Relaxed structures from a DFT study of interstitial Ni at the P core of the 30° Shockley partial in GaP (F-43m)

They can include metastable forms and reference structures, such as a clean host or a free molecule. Learned potentials proposed many of the starting structures, and made any amorphous part.

The host after the guest has left (288 Ga and 288 P atoms), relaxed in r2SCAN:
576
Lattice="20.6184 -18.908 0.9328 19.5518 18.908 -0.8187 0 0 15.4207" pbc="T T T"
P 12.017 9.037 -0.34
Ga 27.627 9.862 -0.273
P 16.531 5.893 -0.172
Ga 25.436 6.698 -0.19
P 18.741 9.036 -0.156
P 25.416 9.049 -0.196
Ga 14.259 9.814 -0.224
P 14.283 12.186 -0.204
P 21.072 2.746 -0.056
Ga 16.582 3.531 -0.106
Ga 23.279 3.541 -0.081
P 23.226 5.897 -0.136
Ga 18.758 6.676 -0.139
Ga 20.968 9.825 -0.149
P 20.977 12.183 -0.119
Ga 16.527 12.965 -0.129
Ga 23.203 12.98 -0.146
P 23.238 15.334 -0.075
Ga 14.517 0.381 0.037
P 16.584 15.331 -0.048
Ga 18.833 16.13 -0.019
P 12.333 -0.411 0.104
P 18.977 -0.397 0.072
Ga 21.187 0.389 0.063
Ga 12.434 -2.762 0.25
Ga 25.836 -2.757 0.245
P 28.168 -6.685 0.395
Ga 10.291 -5.921 0.415
P 10.257 -3.594 0.404
P 30.421 -3.468 0.394
Ga 30.405 -5.869 0.487
P 8.073 -6.71 0.571
Ga 5.909 -2.758 0.695
Ga 32.694 -2.783 0.781
P 6.017 -0.4 0.872
Ga 3.844 0.393 0.904
P 32.958 -0.407 1.1
P 39.608 -0.409 1.075
Ga 37.419 0.404 1.12
P 4.075 2.757 1.158
Ga 6.356 3.505 1.243
P 6.394 5.882 1.333
Ga 33.221 3.646 1.395
Ga 30.979 0.644 1.51
P 33.214 5.978 1.457
Ga 8.647 6.638 1.503
P 10.975 2.685 1.641
P 30.993 2.924 1.592
Ga 28.761 6.743 1.619
P 28.748 9.084 1.635
Ga 10.893 9.837 1.564
Ga 13.192 3.512 1.738
P 13.16 5.883 1.663
P 26.56 5.921 1.733
Ga 15.393 6.669 1.74
P 15.385 9.037 1.717
Ga 24.298 9.828 1.739
P 9.077 -0.541 1.794
P 17.719 2.746 1.843
Ga 26.593 3.57 1.775
P 19.882 5.89 1.796
Ga 22.101 6.68 1.789
P 22.079 9.035 1.776
Ga 17.62 9.819 1.768
P 17.639 12.183 1.798
P 24.297 12.178 1.768
Ga 19.874 12.973 1.818
P 24.405 2.751 1.853
Ga 19.938 3.531 1.856
P 19.925 15.334 1.896
Ga 22.163 16.137 1.878
P 15.62 -0.396 2.005
P 22.344 -0.402 1.991
P 28.993 -0.386 1.982
Ga 11.162 0.334 2.023
Ga 17.832 0.388 1.981
Ga 24.551 0.396 1.968
P 18.012 -16.137 2.11
Ga 20.248 -15.343 2.087
P 20.242 -3.541 2.109
Ga 15.752 -2.751 2.119
Ga 22.463 -2.761 2.119
P 20.303 -12.981 2.163
Ga 15.886 -12.162 2.207
Ga 22.541 -12.2 2.18
P 15.876 -9.813 2.233
P 22.558 -9.835 2.206
Ga 18.099 -9.034 2.198
P 18.074 -6.68 2.181
P 24.788 -6.692 2.228
Ga 13.6 -5.892 2.243
Ga 20.296 -5.9 2.173
P 13.545 -3.541 2.191
P 26.993 -3.535 2.214
Ga 24.796 -9.063 2.254
Ga 11.412 -9.026 2.347
Ga 27.024 -5.911 2.299
Ga 29.235 -2.755 2.271
P 29.28 -9.88 2.399
P 11.385 -6.677 2.355
Ga 9.161 -2.758 2.353
P 31.529 -6.682 2.451
Ga 6.961 -5.935 2.518
Ga 33.78 -5.931 2.646
P 6.974 -3.602 2.586
P 33.824 -3.555 2.721
Ga 36.091 -2.783 2.814
P 2.754 -0.402 2.846
Ga 7.253 0.366 2.831
Ga 0.555 0.399 2.905
P 36.257 -0.409 3.016
Ga 34.09 0.454 3.07
P 7.48 2.719 3.195
P 34.25 2.802 3.306
Ga 32.106 6.744 3.405
Ga 9.763 3.431 3.487
Ga 29.847 3.659 3.547
P 9.773 5.829 3.47
P 29.879 5.986 3.538
P 12.015 9.034 3.518
Ga 12.009 6.648 3.565
Ga 14.255 9.818 3.632
Ga 27.632 9.851 3.578
P 14.35 2.733 3.704
P 27.698 2.787 3.718
P 16.527 5.886 3.684
P 23.226 5.896 3.715
Ga 18.755 6.672 3.716
Ga 25.436 6.699 3.665
P 18.739 9.033 3.699
P 25.417 9.049 3.657
Ga 20.967 9.822 3.707
P 14.276 12.193 3.654
P 20.978 12.182 3.737
Ga 16.521 12.968 3.725
Ga 23.206 12.976 3.712
P 21.073 2.745 3.792
Ga 16.578 3.524 3.752
Ga 23.278 3.541 3.772
P 16.571 15.335 3.806
P 23.247 15.335 3.787
Ga 18.82 16.131 3.832
P 18.998 -0.401 3.901
P 25.663 -0.406 3.926
Ga 14.472 0.377 3.93
Ga 21.202 0.388 3.895
Ga 27.836 0.447 3.881
P 21.34 -16.141 4.007
Ga 23.59 -15.354 4.022
P 16.896 -3.545 4.04
Ga 19.108 -2.758 4.021
P 12.252 -0.416 4.026
Ga 16.933 -15.328 4.053
P 16.97 -12.971 4.123
P 23.648 -12.989 4.11
Ga 19.2 -12.188 4.097
P 19.208 -9.828 4.123
Ga 21.439 -9.049 4.129
P 21.421 -6.687 4.109
Ga 16.95 -5.9 4.105
Ga 23.652 -5.914 4.14
P 23.602 -3.549 4.068
Ga 12.427 -2.764 4.127
Ga 25.83 -2.768 4.109
Ga 25.896 -12.22 4.18
P 12.541 -9.827 4.241
P 25.917 -9.847 4.198
Ga 14.761 -9.037 4.169
P 14.734 -6.688 4.153
Ga 28.16 -9.072 4.302
P 28.165 -6.686 4.255
Ga 10.269 -5.889 4.306
Ga 30.405 -5.882 4.35
P 10.22 -3.528 4.321
P 30.42 -3.482 4.271
P 8.067 -6.715 4.428
Ga 5.928 -2.785 4.553
Ga 32.691 -2.775 4.647
P 6.104 -0.421 4.738
Ga 3.899 0.394 4.785
P 39.563 -0.405 4.913
P 32.928 -0.397 4.969
Ga 37.366 0.407 4.972
P 4.081 2.76 5.018
Ga 6.347 3.531 5.1
P 6.391 5.898 5.19
Ga 33.21 3.643 5.271
P 33.209 5.975 5.319
Ga 8.646 6.645 5.36
Ga 10.893 9.838 5.421
Ga 30.954 0.645 5.454
P 10.938 2.661 5.508
P 30.98 2.927 5.473
P 13.149 5.865 5.521
Ga 28.753 6.74 5.486
P 28.748 9.077 5.487
Ga 13.185 3.489 5.598
P 19.886 5.889 5.65
P 26.553 5.919 5.588
Ga 15.387 6.659 5.595
Ga 22.104 6.677 5.643
P 15.38 9.029 5.569
P 22.079 9.032 5.631
Ga 17.616 9.813 5.622
Ga 24.298 9.82 5.596
P 17.635 12.178 5.649
P 24.292 12.169 5.628
P 17.732 2.745 5.694
P 24.391 2.749 5.707
Ga 19.947 3.532 5.709
Ga 26.577 3.571 5.651
Ga 19.869 12.969 5.67
P 19.915 15.331 5.743
Ga 22.149 16.136 5.73
P 15.689 -0.409 5.823
P 22.316 -0.408 5.841
Ga 17.883 0.388 5.814
Ga 24.51 0.393 5.827
Ga 20.238 -15.343 5.943
P 28.964 -0.394 5.854
P 17.998 -16.137 5.969
P 20.297 -12.982 6.019
Ga 22.536 -12.2 6.036
P 18.071 -6.684 6.035
Ga 20.293 -5.904 6.028
P 13.582 -3.571 6.025
P 20.236 -3.546 5.962
Ga 15.781 -2.765 5.963
Ga 22.455 -2.766 5.974
Ga 11.171 0.339 6.019
Ga 15.882 -12.166 6.066
P 15.873 -9.818 6.089
P 22.553 -9.836 6.062
Ga 24.792 -9.064 6.115
Ga 18.097 -9.039 6.053
P 24.783 -6.695 6.086
Ga 13.621 -5.921 6.089
P 26.983 -3.539 6.077
Ga 29.226 -2.762 6.145
Ga 11.425 -9.074 6.182
P 11.415 -6.738 6.173
Ga 27.019 -5.914 6.16
P 29.28 -9.876 6.256
P 31.528 -6.682 6.313
Ga 6.958 -5.96 6.381
Ga 9.168 -2.888 6.362
Ga 33.775 -5.918 6.506
P 6.952 -3.621 6.467
P 33.811 -3.54 6.591
Ga 36.079 -2.774 6.672
P 2.726 -0.402 6.676
Ga 0.534 0.402 6.728
Ga 7.07 0.384 6.754
P 36.219 -0.401 6.878
Ga 34.031 0.445 7.003
P 7.46 2.722 7.046
P 9.162 -0.606 7.077
P 34.233 2.8 7.181
P 9.766 5.831 7.326
Ga 32.097 6.735 7.274
Ga 9.76 3.438 7.362
Ga 29.845 3.649 7.445
P 29.868 5.982 7.396
Ga 12.007 6.647 7.422
P 12.014 9.032 7.373
Ga 27.625 9.838 7.433
P 16.534 5.892 7.537
Ga 25.434 6.69 7.527
P 25.413 9.039 7.514
Ga 14.255 9.815 7.484
P 14.279 12.188 7.502
P 14.376 2.733 7.555
P 27.687 2.781 7.572
Ga 16.596 3.532 7.602
Ga 23.279 3.538 7.635
P 23.224 5.893 7.573
Ga 18.761 6.674 7.57
P 18.739 9.034 7.553
Ga 20.966 9.82 7.562
P 20.97 12.178 7.592
Ga 16.522 12.965 7.576
Ga 23.194 12.968 7.57
P 23.214 15.323 7.642
Ga 27.792 0.434 7.738
P 21.073 2.743 7.65
P 16.575 15.33 7.651
Ga 18.82 16.131 7.683
P 12.474 -0.451 7.827
P 18.997 -0.402 7.765
P 25.619 -0.407 7.768
Ga 14.629 0.384 7.751
Ga 21.199 0.386 7.759
P 21.334 -16.14 7.859
Ga 23.585 -15.352 7.881
Ga 16.913 -15.331 7.915
P 23.59 -3.553 7.924
P 16.902 -3.548 7.899
Ga 19.112 -2.759 7.879
P 16.963 -12.973 7.983
P 23.644 -12.988 7.964
Ga 19.193 -12.19 7.954
Ga 25.895 -12.224 8.045
P 19.204 -9.831 7.979
Ga 21.434 -9.052 7.986
Ga 14.759 -9.045 8.028
P 14.738 -6.695 8.013
P 21.415 -6.69 7.965
Ga 16.953 -5.904 7.962
Ga 23.645 -5.916 7.998
Ga 12.496 -2.816 7.97
Ga 25.813 -2.764 7.967
P 25.916 -9.85 8.058
P 12.54 -9.834 8.103
P 28.164 -6.686 8.114
Ga 10.325 -6.057 8.142
P 30.423 -3.473 8.134
Ga 28.159 -9.07 8.16
Ga 30.403 -5.869 8.208
P 10.349 -3.75 8.152
P 8.075 -6.736 8.282
Ga 5.876 -2.783 8.418
Ga 32.691 -2.71 8.523
P 5.921 -0.418 8.616
Ga 3.768 0.407 8.656
P 39.582 -0.406 8.751
Ga 37.394 0.405 8.801
P 32.841 -0.35 8.892
P 4.062 2.761 8.88
Ga 6.347 3.504 8.978
Ga 33.162 3.625 9.147
P 6.39 5.879 9.053
P 33.204 5.965 9.183
Ga 8.643 6.64 9.223
P 10.99 2.68 9.345
P 30.951 2.897 9.332
Ga 28.747 6.753 9.337
P 28.747 9.086 9.344
Ga 10.892 9.839 9.276
P 9.223 -0.619 9.363
Ga 13.215 3.512 9.448
P 13.164 5.881 9.373
P 26.555 5.913 9.447
Ga 15.397 6.669 9.449
P 15.384 9.035 9.423
Ga 26.594 3.559 9.52
P 19.888 5.892 9.506
Ga 22.107 6.68 9.501
P 22.082 9.035 9.486
Ga 17.619 9.817 9.477
Ga 24.302 9.826 9.452
P 17.632 12.18 9.505
P 24.301 12.177 9.479
Ga 19.865 12.969 9.528
P 28.878 -0.397 9.647
P 17.735 2.747 9.552
P 24.398 2.749 9.569
Ga 19.949 3.534 9.567
P 19.904 15.329 9.601
Ga 22.134 16.132 9.592
P 15.704 -0.405 9.708
P 22.315 -0.407 9.706
Ga 11.325 0.347 9.699
Ga 17.895 0.391 9.69
Ga 24.511 0.392 9.69
P 18.001 -16.139 9.819
Ga 20.235 -15.342 9.797
P 20.235 -3.546 9.822
Ga 15.795 -2.763 9.826
Ga 22.453 -2.765 9.833
P 20.296 -12.981 9.873
Ga 15.872 -12.17 9.926
Ga 22.533 -12.201 9.894
P 15.872 -9.82 9.949
P 22.55 -9.838 9.918
Ga 18.094 -9.039 9.911
P 18.07 -6.684 9.894
P 24.776 -6.7 9.942
Ga 20.292 -5.904 9.886
P 13.6 -3.574 9.901
P 26.967 -3.547 9.929
Ga 30.928 0.637 9.945
Ga 24.789 -9.067 9.972
Ga 13.628 -5.925 9.951
Ga 27.01 -5.915 10.014
Ga 9.216 -2.906 10.03
Ga 29.192 -2.727 9.977
P 29.279 -9.88 10.112
Ga 11.433 -9.089 10.06
P 11.433 -6.762 10.065
P 31.531 -6.681 10.164
Ga 6.968 -5.942 10.23
P 6.981 -3.599 10.295
Ga 33.781 -5.923 10.354
P 33.834 -3.553 10.428
Ga 36.101 -2.78 10.522
Ga 7.233 0.318 10.503
P 2.671 -0.409 10.555
Ga 0.497 0.404 10.601
P 36.318 -0.418 10.718
Ga 34.138 0.377 10.791
P 7.516 2.672 10.891
P 34.248 2.761 11.019
Ga 32.099 6.745 11.132
Ga 9.796 3.419 11.216
P 9.778 5.82 11.175
P 12.016 9.033 11.226
Ga 29.878 3.715 11.27
P 29.861 6.032 11.255
Ga 12.012 6.648 11.276
Ga 14.257 9.815 11.339
Ga 27.63 9.854 11.29
P 14.37 2.739 11.412
P 27.727 2.766 11.429
P 16.534 5.893 11.392
P 23.228 5.896 11.43
Ga 18.761 6.676 11.426
Ga 25.439 6.698 11.379
P 18.741 9.036 11.409
P 25.418 9.048 11.37
Ga 20.968 9.824 11.417
P 14.279 12.187 11.357
P 20.976 12.182 11.445
Ga 16.522 12.964 11.436
Ga 23.202 12.978 11.421
P 21.075 2.746 11.51
Ga 16.592 3.531 11.459
Ga 23.281 3.54 11.49
P 16.575 15.328 11.515
P 23.238 15.332 11.487
Ga 18.818 16.129 11.546
P 19.006 -0.399 11.636
P 25.611 -0.407 11.644
Ga 14.549 0.382 11.601
Ga 21.207 0.389 11.627
Ga 27.797 0.387 11.587
P 21.327 -16.139 11.716
Ga 23.58 -15.35 11.745
Ga 19.114 -2.756 11.741
P 12.365 -0.424 11.671
Ga 16.908 -15.336 11.764
P 16.966 -12.976 11.836
P 23.643 -12.986 11.822
Ga 19.193 -12.19 11.809
P 19.203 -9.83 11.837
Ga 21.433 -9.051 11.842
P 21.413 -6.689 11.823
Ga 16.955 -5.898 11.823
P 23.588 -3.553 11.783
P 16.905 -3.544 11.765
Ga 12.461 -2.781 11.809
Ga 25.81 -2.762 11.821
Ga 25.897 -12.229 11.905
P 25.919 -9.852 11.912
Ga 14.763 -9.036 11.888
P 14.742 -6.688 11.879
Ga 23.643 -5.915 11.854
P 12.549 -9.83 11.976
Ga 28.161 -9.067 12.014
P 28.17 -6.681 11.963
Ga 10.304 -5.955 11.979
P 10.286 -3.624 11.972
P 30.437 -3.454 11.963
P 8.077 -6.715 12.137
Ga 30.408 -5.853 12.053
Ga 5.91 -2.759 12.262
Ga 32.728 -2.747 12.357
P 6.021 -0.406 12.419
Ga 31.01 0.633 12.446
Ga 3.841 0.386 12.468
P 39.576 -0.41 12.634
P 33.057 -0.415 12.734
Ga 37.395 0.403 12.679
P 4.079 2.749 12.724
Ga 6.371 3.467 12.821
P 6.401 5.857 12.898
Ga 33.194 3.633 12.965
P 33.216 5.971 13.033
P 30.999 2.88 13.137
Ga 8.649 6.633 13.07
Ga 10.892 9.84 13.128
P 9.072 -0.557 13.205
P 10.982 2.675 13.208
P 13.162 5.88 13.228
Ga 28.75 6.763 13.2
P 28.746 9.097 13.208
Ga 13.199 3.508 13.305
Ga 26.6 3.562 13.336
P 26.558 5.918 13.301
Ga 15.395 6.669 13.304
P 15.386 9.036 13.279
P 22.082 9.037 13.341
Ga 17.62 9.818 13.333
Ga 24.301 9.831 13.306
P 24.301 12.18 13.333
P 17.729 2.749 13.409
P 24.404 2.752 13.425
Ga 19.945 3.534 13.423
P 19.887 5.892 13.362
Ga 22.106 6.681 13.355
P 17.637 12.181 13.361
Ga 19.871 12.971 13.382
Ga 22.154 16.136 13.439
P 29.081 -0.34 13.486
Ga 17.866 0.392 13.541
P 19.919 15.331 13.456
P 15.666 -0.398 13.553
P 22.32 -0.403 13.578
Ga 11.159 0.315 13.572
Ga 24.519 0.395 13.558
P 18.002 -16.138 13.673
Ga 20.235 -15.341 13.654
P 20.299 -12.98 13.728
Ga 22.536 -12.197 13.749
Ga 20.293 -5.9 13.744
P 13.569 -3.549 13.749
P 20.236 -3.542 13.685
Ga 15.77 -2.754 13.679
Ga 22.455 -2.762 13.692
Ga 15.881 -12.162 13.777
P 15.875 -9.813 13.808
P 22.555 -9.832 13.772
Ga 24.795 -9.06 13.824
Ga 18.097 -9.034 13.769
P 18.071 -6.679 13.755
P 24.788 -6.69 13.794
Ga 13.613 -5.9 13.804
P 26.996 -3.527 13.774
Ga 29.227 -2.69 13.808
Ga 11.422 -9.048 13.907
P 11.408 -6.712 13.905
Ga 27.025 -5.901 13.862
Ga 9.172 -2.759 13.903
P 29.281 -9.884 13.963
P 31.53 -6.679 14.014
Ga 6.965 -5.927 14.086
Ga 33.783 -5.934 14.213
P 6.976 -3.593 14.153
P 33.837 -3.565 14.289
Ga 36.1 -2.78 14.386
P 2.719 -0.404 14.389
Ga 7.301 0.312 14.425
Ga 0.536 0.401 14.452
P 36.306 -0.413 14.606
Ga 34.139 0.437 14.643
P 7.506 2.686 14.769
P 34.259 2.792 14.867
P 9.778 5.829 15.031
Ga 32.101 6.757 14.972
Ga 9.78 3.43 15.063
Ga 29.88 3.643 15.061
P 29.882 5.981 15.098
Ga 12.011 6.652 15.129
P 14.362 2.74 15.267
P 27.719 2.788 15.275
Ga 27.892 0.441 15.372
P 25.698 -0.396 15.483
P 21.338 -16.14 15.567
Ga 23.591 -15.354 15.586
Ga 16.93 -15.328 15.619
P 16.885 -3.536 15.62
P 23.608 -3.544 15.635
Ga 19.099 -2.754 15.596
P 16.974 -12.971 15.689
P 23.649 -12.989 15.672
Ga 19.201 -12.187 15.664
Ga 25.902 -12.232 15.744
P 19.21 -9.827 15.691
Ga 14.755 -9.026 15.741
Ga 21.44 -9.047 15.696
P 14.726 -6.676 15.733
P 21.424 -6.685 15.676
Ga 16.944 -5.892 15.678
Ga 23.654 -5.908 15.705
P 25.921 -9.854 15.76
P 12.534 -9.807 15.826
Ga 28.162 -9.072 15.865
